Relaxed structures: C2/m CuAl(11-2) on P63/mmc MoS2(0001)

2 cells of CuAl(11-2) on 12 of MoS2(0001), with [1-10] along [11-20]; the film is strained by +0.8% and −3.4% in the plane and +1.0% along its normal. The learned potential PET-MAD placed the film on the substrate, for up to three pairs of terminations. DFT then relaxed up to 6 Å on each side of the interface, with the rest of the substrate held and the rest of the film rigid, and the same atoms of each slab alone.

The interface (50 Al, 50 Cu, 48 Mo and 96 S atoms), relaxed in r2SCAN+rVV10:
244
Lattice="-6.3495 0 0 0 -16.4966 0 0 0 50.4" pbc="T T F"
S -4.763 -15.579 7.555
S -1.589 -15.579 7.555
S -3.176 -12.829 7.555
S -0.001 -12.829 7.555
S -4.763 -10.08 7.555
S -1.589 -10.08 7.555
S -3.176 -7.33 7.555
S -0.001 -7.33 7.555
S -4.763 -4.581 7.555
S -1.589 -4.581 7.555
S -3.176 -1.832 7.555
S -0.001 -1.832 7.555
Mo -3.177 -14.663 9.11
Mo -0.002 -14.663 9.11
Mo -4.764 -11.914 9.11
Mo -1.59 -11.914 9.11
Mo -3.177 -9.164 9.11
Mo -0.002 -9.164 9.11
Mo -4.764 -6.415 9.11
Mo -1.59 -6.415 9.11
Mo -3.177 -3.666 9.11
Mo -0.002 -3.666 9.11
Mo -4.764 -0.916 9.11
Mo -1.59 -0.916 9.11
S -4.764 -15.578 10.666
S -1.589 -15.578 10.666
S -3.177 -12.829 10.666
S -0.002 -12.829 10.666
S -4.764 -10.079 10.666
S -1.589 -10.079 10.666
S -3.177 -7.33 10.666
S -0.002 -7.33 10.666
S -4.764 -4.58 10.666
S -1.589 -4.58 10.666
S -3.177 -1.831 10.666
S -0.002 -1.831 10.666
S -3.175 -14.664 13.716
S 0 -14.664 13.716
S -4.762 -11.914 13.716
S -1.587 -11.914 13.716
S -3.175 -9.165 13.716
S 0 -9.165 13.716
S -4.762 -6.415 13.716
S -1.587 -6.415 13.716
S -3.175 -3.666 13.716
S 0 -3.666 13.716
S -4.762 -0.916 13.716
S -1.587 -0.916 13.716
Mo -4.762 -15.58 15.272
Mo -1.587 -15.58 15.272
Mo -3.175 -12.831 15.272
Mo 0 -12.831 15.272
Mo -4.762 -10.081 15.272
Mo -1.587 -10.081 15.272
Mo -3.175 -7.332 15.272
Mo 0 -7.332 15.272
Mo -4.762 -4.582 15.272
Mo -1.587 -4.582 15.272
Mo -3.175 -1.833 15.272
Mo 0 -1.833 15.272
S -3.175 -14.664 16.827
S 0 -14.664 16.827
S -4.762 -11.914 16.827
S -1.587 -11.914 16.827
S -3.175 -9.165 16.827
S 0 -9.165 16.827
S -4.762 -6.415 16.827
S -1.587 -6.415 16.827
S -3.175 -3.666 16.827
S 0 -3.666 16.827
S -4.762 -0.916 16.827
S -1.587 -0.916 16.827
S -4.762 -15.58 19.917
S -1.587 -15.58 19.917
S -3.175 -12.831 19.917
S 0 -12.831 19.917
S -4.762 -10.081 19.917
S -1.587 -10.081 19.917
S -3.175 -7.332 19.917
S 0 -7.332 19.917
S -4.762 -4.582 19.917
S -1.587 -4.582 19.917
S -3.175 -1.833 19.917
S 0 -1.833 19.917
Mo -3.175 -14.664 21.473
Mo 0 -14.664 21.473
Mo -4.762 -11.914 21.473
Mo -1.587 -11.914 21.473
Mo -3.175 -9.165 21.473
Mo 0 -9.165 21.473
Mo -4.762 -6.415 21.473
Mo -1.587 -6.415 21.473
Mo -3.175 -3.666 21.473
Mo 0 -3.666 21.473
Mo -4.762 -0.916 21.473
Mo -1.587 -0.916 21.473
S -4.762 -15.58 23.028
S -1.587 -15.58 23.028
S -3.175 -12.831 23.028
S 0 -12.831 23.028
S -4.762 -10.081 23.028
S -1.587 -10.081 23.028
S -3.175 -7.332 23.028
S 0 -7.332 23.028
S -4.762 -4.582 23.028
S -1.587 -4.582 23.028
S -3.175 -1.833 23.028
S 0 -1.833 23.028
S -3.213 -14.699 26.123
S -0.036 -14.697 26.119
S -4.759 -11.947 26.124
S -1.565 -11.949 26.098
S -6.317 -9.212 26.092
S -3.161 -9.207 26.121
S -4.76 -6.468 26.069
S -1.593 -6.467 26.076
S -3.23 -3.692 26.065
S -0.055 -3.677 26.058
S -4.826 -0.937 26.104
S -1.645 -0.935 26.112
Mo -6.338 -7.372 27.635
Mo -3.171 -7.354 27.65
Mo -4.822 -4.627 27.6
Mo -1.629 -4.619 27.605
Mo -3.245 -1.872 27.643
Mo -4.816 -15.617 27.678
Mo -1.628 -15.607 27.675
Mo -3.15 -12.854 27.655
Mo -0.01 -12.868 27.682
Mo -4.749 -10.112 27.678
Mo -1.544 -10.119 27.656
Mo -0.061 -1.87 27.658
S -4.74 -11.958 29.243
S -1.567 -11.922 29.235
S -6.329 -9.181 29.215
S -4.763 -6.434 29.2
S -1.575 -6.429 29.203
S -3.234 -3.741 29.179
S -0.076 -3.717 29.177
S -4.822 -0.974 29.231
S -1.679 -0.961 29.237
S -3.219 -14.683 29.252
S -0.05 -14.707 29.254
S -3.114 -9.186 29.261
Cu -3.629 -13.14 31.11
Cu -3.535 -4.74 31.214
Cu -1.541 -11.796 31.565
Al -2.267 -9.395 31.716
Cu -1.424 -3.539 31.736
Al -1.483 -5.979 31.836
Al -2.042 -1.146 31.76
Al -1.508 -14.174 32.03
Al -6.02 -10.433 32.149
Al -5.889 -2.158 32.141
Cu -0.042 -16.217 32.229
Cu -0.144 -8.036 32.201
Cu -5.716 -12.852 32.47
Al -4.367 -6.657 32.488
Cu -5.652 -4.586 32.478
Al -4.33 -14.868 32.634
Al -3.557 -11.503 32.966
Cu -4.335 -9.045 33.049
Al -3.478 -3.179 33.031
Cu -4.229 -0.773 33.054
Cu -2.236 -15.921 33.537
Cu -2.289 -7.663 33.493
Cu -0.227 -6.333 34.11
Cu -0.215 -14.578 34.18
Al -0.988 -12.094 34.161
Al -0.931 -3.846 34.194
Al -0.245 -8.76 34.548
Al -0.204 -0.511 34.558
Cu -5.196 -10.785 34.718
Cu -5.155 -2.524 34.728
Al -4.753 -4.975 34.823
Al -4.78 -13.204 34.854
Cu -4.334 -15.639 35.05
Cu -4.355 -7.396 35.01
Al -2.958 -9.433 35.113
Al -2.924 -1.178 35.148
Al -2.196 -14.301 35.523
Cu -2.963 -11.857 35.544
Al -2.194 -6.074 35.508
Cu -2.941 -3.616 35.549
Cu -0.959 -10.481 36.147
Cu -0.937 -2.237 36.158
Al -6.018 -14.936 36.722
Cu -5.255 -9.136 36.7
Al -6.018 -6.687 36.722
Cu -5.255 -0.888 36.7
Al -5.283 -11.563 37.109
Al -5.283 -3.314 37.109
Cu -3.849 -13.583 37.251
Cu -3.849 -5.335 37.251
Al -3.459 -16.03 37.406
Al -3.459 -7.782 37.406
Cu -3.071 -10.233 37.556
Cu -3.071 -1.985 37.556
Al -1.638 -12.252 37.7
Al -1.638 -4.003 37.7
Cu -1.66 -14.68 38.109
Al -0.898 -8.877 38.087
Cu -1.66 -6.432 38.109
Al -0.898 -0.629 38.087
Cu -5.976 -13.34 38.649
Cu -5.976 -5.092 38.649
Cu -3.94 -11.965 39.205
Cu -3.94 -3.716 39.205
Al -4.724 -9.528 39.251
Al -4.724 -1.28 39.251
Cu -2.557 -16.427 39.738
Al -3.982 -14.377 39.684
Cu -2.557 -8.178 39.738
Al -3.982 -6.129 39.684
Al -2.161 -10.611 39.954
Al -2.161 -2.362 39.954
Cu -1.782 -13.046 40.103
Cu -1.782 -4.798 40.103
Al -0.345 -15.046 40.27
Al -0.345 -6.798 40.27
Al -5.956 -11.755 40.571
Cu -0.351 -9.252 40.601
Al -5.956 -3.507 40.571
Cu -0.351 -1.003 40.601
Cu -4.632 -16.222 41.216
Cu -4.632 -7.974 41.216
Cu -2.638 -14.811 41.739
Cu -2.638 -6.563 41.739
Al -3.356 -12.152 41.907
Al -3.356 -3.904 41.907
Al -2.614 -9.007 42.219
Al -2.614 -0.759 42.219
Cu -1.192 -10.97 42.318
Cu -1.192 -2.722 42.318
Cu -0.504 -15.912 42.572
Cu -0.504 -7.663 42.572
Al -4.862 -14.353 42.717
Al -1.016 -13.414 42.699
Al -5.332 -9.747 42.705
Al -4.862 -6.105 42.717
Al -1.016 -5.166 42.699
Al -5.332 -1.499 42.705
Cu -5.451 -12.072 43.052
Cu -5.451 -3.824 43.052

The strained slab of C2/m CuAl(11-2) alone (50 Al and 50 Cu atoms), relaxed in r2SCAN+rVV10:
100
Lattice="-6.3495 0 0 0 -16.4966 0 0 0 25.6" pbc="T T F"
Cu -3.479 -13.127 6.899
Cu -3.482 -4.877 6.897
Cu -1.468 -11.854 7.357
Cu -1.469 -3.607 7.357
Al -1.425 -14.282 7.471
Al -1.43 -6.035 7.471
Al -2.07 -9.491 7.584
Al -2.071 -1.244 7.584
Al -5.9 -10.488 7.68
Al -5.901 -2.242 7.68
Cu -0.081 -16.319 7.819
Cu -0.08 -8.069 7.819
Cu -5.661 -12.904 8.033
Cu -5.663 -4.659 8.031
Al -4.358 -14.978 8.125
Al -4.355 -6.729 8.127
Al -3.517 -11.508 8.652
Cu -4.283 -9.09 8.697
Al -3.517 -3.261 8.652
Cu -4.284 -0.843 8.696
Cu -2.269 -15.917 9.191
Cu -2.268 -7.669 9.192
Cu -0.215 -14.62 9.754
Al -0.942 -12.135 9.794
Cu -0.215 -6.372 9.754
Al -0.942 -3.886 9.794
Al -0.223 -8.82 10.155
Al -0.224 -0.571 10.155
Al -4.742 -13.268 10.425
Cu -5.161 -10.826 10.361
Al -4.742 -5.019 10.425
Cu -5.161 -2.577 10.362
Cu -4.341 -15.685 10.65
Cu -4.341 -7.436 10.651
Al -2.927 -9.48 10.757
Al -2.927 -1.231 10.756
Al -2.172 -14.348 11.163
Cu -2.944 -11.912 11.199
Al -2.172 -6.099 11.163
Cu -2.944 -3.664 11.199
Cu -0.937 -10.531 11.779
Cu -0.937 -2.283 11.779
Al -6.01 -14.986 12.346
Cu -5.246 -9.186 12.324
Al -6.01 -6.738 12.346
Cu -5.246 -0.938 12.324
Al -5.274 -11.613 12.734
Al -5.274 -3.365 12.734
Cu -3.84 -13.634 12.876
Cu -3.84 -5.386 12.876
Al -3.45 -16.081 13.03
Al -3.45 -7.833 13.03
Cu -3.062 -10.283 13.18
Cu -3.062 -2.035 13.18
Al -1.629 -12.302 13.324
Al -1.629 -4.054 13.324
Cu -1.651 -14.731 13.733
Al -0.889 -8.928 13.712
Cu -1.651 -6.482 13.733
Al -0.889 -0.679 13.712
Cu -5.967 -13.391 14.273
Cu -5.967 -5.142 14.273
Cu -3.931 -12.015 14.829
Cu -3.931 -3.767 14.829
Al -4.715 -9.579 14.875
Al -4.715 -1.331 14.875
Al -3.973 -14.427 15.308
Al -3.973 -6.179 15.308
Cu -2.547 -16.477 15.362
Cu -2.547 -8.229 15.362
Al -2.152 -10.661 15.578
Al -2.152 -2.413 15.578
Cu -1.773 -13.097 15.727
Cu -1.773 -4.848 15.727
Al -0.336 -15.097 15.894
Al -0.336 -6.848 15.894
Al -5.947 -11.806 16.195
Cu -0.342 -9.302 16.225
Al -5.947 -3.557 16.195
Cu -0.342 -1.054 16.225
Cu -4.623 -16.273 16.84
Cu -4.623 -8.024 16.84
Cu -2.629 -14.861 17.363
Cu -2.629 -6.613 17.363
Al -3.347 -12.203 17.531
Al -3.347 -3.954 17.531
Al -2.605 -9.057 17.844
Al -2.605 -0.809 17.844
Cu -1.183 -11.021 17.942
Cu -1.183 -2.773 17.942
Cu -0.495 -15.962 18.197
Cu -0.495 -7.714 18.197
Al -4.853 -14.404 18.341
Al -1.008 -13.465 18.323
Al -5.323 -9.798 18.329
Al -4.853 -6.155 18.341
Al -1.008 -5.216 18.323
Al -5.323 -1.549 18.329
Cu -5.442 -12.123 18.676
Cu -5.442 -3.874 18.676

The interface (50 Al, 50 Cu, 48 Mo and 96 S atoms), relaxed in r2SCAN+rVV10:
244
Lattice="-6.3495 0 0 0 -16.4966 0 0 0 50.4" pbc="T T F"
S -4.763 -15.579 7.577
S -1.589 -15.579 7.577
S -3.176 -12.829 7.577
S -0.001 -12.829 7.577
S -4.763 -10.08 7.577
S -1.589 -10.08 7.577
S -3.176 -7.33 7.577
S -0.001 -7.33 7.577
S -4.763 -4.581 7.577
S -1.589 -4.581 7.577
S -3.176 -1.832 7.577
S -0.001 -1.832 7.577
Mo -3.177 -14.663 9.133
Mo -0.002 -14.663 9.133
Mo -4.764 -11.914 9.133
Mo -1.59 -11.914 9.133
Mo -3.177 -9.164 9.133
Mo -0.002 -9.164 9.133
Mo -4.764 -6.415 9.133
Mo -1.59 -6.415 9.133
Mo -3.177 -3.666 9.133
Mo -0.002 -3.666 9.133
Mo -4.764 -0.916 9.133
Mo -1.59 -0.916 9.133
S -4.764 -15.578 10.688
S -1.589 -15.578 10.688
S -3.177 -12.829 10.688
S -0.002 -12.829 10.688
S -4.764 -10.079 10.688
S -1.589 -10.079 10.688
S -3.177 -7.33 10.688
S -0.002 -7.33 10.688
S -4.764 -4.58 10.688
S -1.589 -4.58 10.688
S -3.177 -1.831 10.688
S -0.002 -1.831 10.688
S -3.175 -14.664 13.738
S 0 -14.664 13.738
S -4.762 -11.914 13.738
S -1.587 -11.914 13.738
S -3.175 -9.165 13.738
S 0 -9.165 13.738
S -4.762 -6.415 13.738
S -1.587 -6.415 13.738
S -3.175 -3.666 13.738
S 0 -3.666 13.738
S -4.762 -0.916 13.738
S -1.587 -0.916 13.738
Mo -4.762 -15.58 15.294
Mo -1.587 -15.58 15.294
Mo -3.175 -12.831 15.294
Mo 0 -12.831 15.294
Mo -4.762 -10.081 15.294
Mo -1.587 -10.081 15.294
Mo -3.175 -7.332 15.294
Mo 0 -7.332 15.294
Mo -4.762 -4.582 15.294
Mo -1.587 -4.582 15.294
Mo -3.175 -1.833 15.294
Mo 0 -1.833 15.294
S -3.175 -14.664 16.849
S 0 -14.664 16.849
S -4.762 -11.914 16.849
S -1.587 -11.914 16.849
S -3.175 -9.165 16.849
S 0 -9.165 16.849
S -4.762 -6.415 16.849
S -1.587 -6.415 16.849
S -3.175 -3.666 16.849
S 0 -3.666 16.849
S -4.762 -0.916 16.849
S -1.587 -0.916 16.849
S -4.762 -15.58 19.939
S -1.587 -15.58 19.939
S -3.175 -12.831 19.939
S 0 -12.831 19.939
S -4.762 -10.081 19.939
S -1.587 -10.081 19.939
S -3.175 -7.332 19.939
S 0 -7.332 19.939
S -4.762 -4.582 19.939
S -1.587 -4.582 19.939
S -3.175 -1.833 19.939
S 0 -1.833 19.939
Mo -3.175 -14.664 21.495
Mo 0 -14.664 21.495
Mo -4.762 -11.914 21.495
Mo -1.587 -11.914 21.495
Mo -3.175 -9.165 21.495
Mo 0 -9.165 21.495
Mo -4.762 -6.415 21.495
Mo -1.587 -6.415 21.495
Mo -3.175 -3.666 21.495
Mo 0 -3.666 21.495
Mo -4.762 -0.916 21.495
Mo -1.587 -0.916 21.495
S -4.762 -15.58 23.05
S -1.587 -15.58 23.05
S -3.175 -12.831 23.05
S 0 -12.831 23.05
S -4.762 -10.081 23.05
S -1.587 -10.081 23.05
S -3.175 -7.332 23.05
S 0 -7.332 23.05
S -4.762 -4.582 23.05
S -1.587 -4.582 23.05
S -3.175 -1.833 23.05
S 0 -1.833 23.05
S -3.212 -14.679 26.149
S -0.028 -14.676 26.147
S -3.176 -9.235 26.112
S -0.009 -9.234 26.108
S -4.793 -6.447 26.071
S -1.597 -6.445 26.055
S -3.22 -3.691 26.077
S -0.041 -3.668 26.084
S -4.827 -0.93 26.118
S -1.641 -0.93 26.111
S -4.785 -11.954 26.167
S -1.596 -11.969 26.162
Mo -3.174 -7.366 27.601
Mo -0.031 -7.38 27.626
Mo -4.806 -4.601 27.633
Mo -1.622 -4.613 27.621
Mo -3.231 -1.872 27.646
Mo -4.804 -15.611 27.694
Mo -1.623 -15.614 27.682
Mo -3.193 -12.851 27.716
Mo -0.019 -12.867 27.737
Mo -4.769 -10.099 27.694
Mo -1.585 -10.125 27.687
Mo -0.071 -1.86 27.673
S -4.772 -6.462 29.144
S -0.017 -9.19 29.242
S -3.15 -9.141 29.247
S -1.613 -6.445 29.185
S -3.212 -3.712 29.206
S -0.059 -3.715 29.201
S -4.81 -0.985 29.232
S -3.188 -14.689 29.272
S -0.046 -14.71 29.277
S -4.768 -11.907 29.291
S -1.602 -11.946 29.315
S -1.694 -0.949 29.258
Cu -4.684 -15.54 30.885
Cu -4.815 -7.316 31.147
Cu -2.646 -8.66 31.418
Cu -2.471 -0.403 31.444
Cu -0.453 -9.832 31.965
Al -1.127 -12.231 32.051
Cu -0.462 -1.673 32.114
Al -4.88 -11.305 32.16
Al -0.476 -15.755 32.346
Al -0.618 -7.446 32.325
Al -1.079 -4.037 32.3
Al -4.896 -3.05 32.434
Cu -5.42 -13.697 32.497
Cu -5.434 -5.452 32.578
Cu -4.634 -0.626 32.79
Al -3.268 -15.049 32.887
Cu -4.655 -8.95 32.888
Al -3.271 -6.832 32.958
Cu -3.271 -12.62 33.342
Al -2.483 -10.204 33.317
Cu -3.271 -4.418 33.443
Al -2.515 -1.955 33.356
Cu -1.234 -13.986 33.857
Cu -1.257 -5.796 33.991
Cu -5.552 -15.342 34.51
Al -6.323 -9.615 34.51
Cu -5.555 -7.119 34.514
Al -6.282 -1.328 34.544
Al -5.536 -12.899 34.836
Al -5.557 -4.666 34.893
Cu -4.152 -10.901 35.046
Cu -4.153 -2.652 35.083
Al -3.75 -8.485 35.195
Al -3.741 -0.212 35.174
Cu -3.329 -14.269 35.34
Al -1.928 -12.237 35.449
Cu -3.333 -6.057 35.401
Al -1.931 -3.991 35.502
Al -1.178 -15.614 35.872
Cu -1.942 -9.833 35.926
Al -1.161 -7.413 35.904
Cu -1.94 -1.566 35.922
Cu -6.274 -11.205 36.476
Cu -6.276 -2.942 36.495
Al -5.004 -15 37.072
Cu -4.241 -12.552 37.05
Al -5.004 -6.752 37.072
Cu -4.241 -4.303 37.05
Al -4.269 -10.125 37.459
Al -4.269 -1.876 37.459
Cu -2.835 -16.352 37.601
Cu -2.835 -8.104 37.601
Al -2.445 -13.905 37.756
Al -2.445 -5.657 37.756
Cu -2.056 -11.454 37.906
Cu -2.056 -3.206 37.906
Al -0.624 -9.435 38.05
Al -0.624 -1.187 38.05
Al -6.212 -12.801 38.428
Al -6.212 -4.553 38.428
Cu -0.638 -15.251 38.462
Cu -0.638 -7.003 38.462
Cu -4.958 -8.351 38.984
Cu -4.958 -0.102 38.984
Al -3.707 -12.144 39.616
Cu -2.918 -9.721 39.55
Al -3.707 -3.895 39.616
Cu -2.918 -1.472 39.55
Al -2.959 -15.555 40.032
Al -2.959 -7.307 40.032
Cu -1.538 -13.508 40.086
Cu -1.538 -5.26 40.086
Al -1.115 -11.071 40.269
Al -1.115 -2.823 40.269
Cu -0.767 -8.643 40.458
Cu -0.767 -0.395 40.458
Al -5.673 -14.903 40.629
Al -5.673 -6.654 40.629
Cu -5.691 -12.451 40.964
Al -4.87 -9.74 41.047
Cu -5.691 -4.203 40.964
Al -4.87 -1.492 41.047
Cu -3.614 -13.713 41.581
Cu -3.614 -5.465 41.581
Cu -1.617 -15.125 42.11
Cu -1.617 -6.877 42.11
Al -2.341 -9.586 42.258
Al -2.341 -1.338 42.258
Al -1.588 -12.666 42.569
Cu -0.135 -10.713 42.619
Al -1.588 -4.417 42.569
Cu -0.135 -2.465 42.619
Al -4.202 -11.703 42.835
Al -4.202 -3.455 42.835
Al -3.878 -15.743 42.882
Cu -5.81 -14.05 42.945
Al -3.878 -7.495 42.882
Cu -5.81 -5.801 42.945
Al -6.319 -8.333 43.047
Al -6.319 -0.085 43.047

The strained slab of C2/m CuAl(11-2) alone (50 Al and 50 Cu atoms), relaxed in r2SCAN+rVV10:
100
Lattice="-6.3495 0 0 0 -16.4966 0 0 0 25.6" pbc="T T F"
Cu -4.733 -15.582 6.797
Cu -4.731 -7.331 6.797
Cu -2.577 -8.616 7.274
Cu -2.577 -0.368 7.274
Cu -0.497 -9.848 7.814
Cu -0.497 -1.599 7.814
Al -0.561 -15.652 7.884
Al -0.56 -7.404 7.884
Al -1.085 -12.243 8.039
Al -1.085 -3.994 8.038
Al -4.922 -11.268 8.119
Al -4.921 -3.019 8.119
Cu -5.431 -13.68 8.187
Cu -5.431 -5.432 8.188
Al -3.29 -15.015 8.637
Cu -4.658 -8.914 8.582
Al -3.289 -6.767 8.638
Cu -4.657 -0.667 8.583
Al -2.515 -10.209 9.106
Al -2.514 -1.961 9.107
Cu -3.289 -12.637 9.156
Cu -3.288 -4.389 9.156
Cu -1.262 -14.053 9.676
Cu -1.261 -5.804 9.675
Cu -5.573 -15.367 10.189
Cu -5.573 -7.119 10.189
Al -6.328 -9.596 10.258
Al -6.328 -1.347 10.258
Al -5.561 -12.919 10.57
Al -5.56 -4.67 10.571
Cu -4.175 -10.9 10.808
Cu -4.175 -2.651 10.808
Al -3.749 -8.463 10.902
Al -3.749 -0.214 10.902
Cu -3.343 -14.291 11.12
Cu -3.343 -6.043 11.12
Al -1.933 -12.244 11.213
Al -1.933 -3.996 11.213
Al -1.172 -15.639 11.627
Al -1.172 -7.391 11.626
Cu -1.96 -9.825 11.678
Cu -1.96 -1.576 11.678
Cu -6.286 -11.205 12.219
Cu -6.286 -2.956 12.219
Al -5.017 -14.998 12.802
Cu -4.254 -12.549 12.781
Al -5.017 -6.75 12.802
Cu -4.254 -4.301 12.781
Al -4.282 -10.122 13.19
Al -4.282 -1.874 13.19
Cu -2.848 -16.35 13.332
Cu -2.848 -8.102 13.332
Al -2.458 -13.903 13.487
Al -2.458 -5.655 13.487
Cu -2.069 -11.452 13.636
Cu -2.069 -3.204 13.636
Al -0.637 -9.433 13.781
Al -0.637 -1.185 13.781
Cu -0.651 -15.249 14.193
Al -6.225 -12.799 14.159
Cu -0.651 -7 14.193
Al -6.225 -4.551 14.159
Cu -4.971 -8.348 14.714
Cu -4.971 -0.1 14.714
Al -3.72 -12.142 15.347
Cu -2.931 -9.718 15.281
Al -3.72 -3.893 15.347
Cu -2.931 -1.47 15.281
Al -2.972 -15.553 15.763
Cu -1.551 -13.506 15.817
Al -2.972 -7.304 15.763
Cu -1.551 -5.257 15.817
Al -1.127 -11.069 15.999
Al -1.127 -2.821 15.999
Cu -0.78 -8.641 16.188
Cu -0.78 -0.393 16.188
Al -5.686 -14.901 16.359
Al -5.686 -6.652 16.359
Cu -5.704 -12.449 16.695
Cu -5.704 -4.2 16.695
Al -4.883 -9.738 16.777
Al -4.883 -1.49 16.777
Cu -3.627 -13.711 17.311
Cu -3.627 -5.462 17.311
Cu -1.63 -15.123 17.84
Cu -1.63 -6.875 17.84
Al -2.354 -9.584 17.988
Al -2.354 -1.335 17.988
Al -1.601 -12.663 18.3
Cu -0.147 -10.711 18.35
Al -1.601 -4.415 18.3
Cu -0.147 -2.463 18.35
Al -3.891 -15.741 18.613
Al -4.215 -11.701 18.566
Al -3.891 -7.493 18.613
Al -4.215 -3.452 18.566
Cu -5.823 -14.047 18.675
Cu -5.823 -5.799 18.675
Al -6.332 -8.331 18.777
Al -6.332 -0.083 18.777
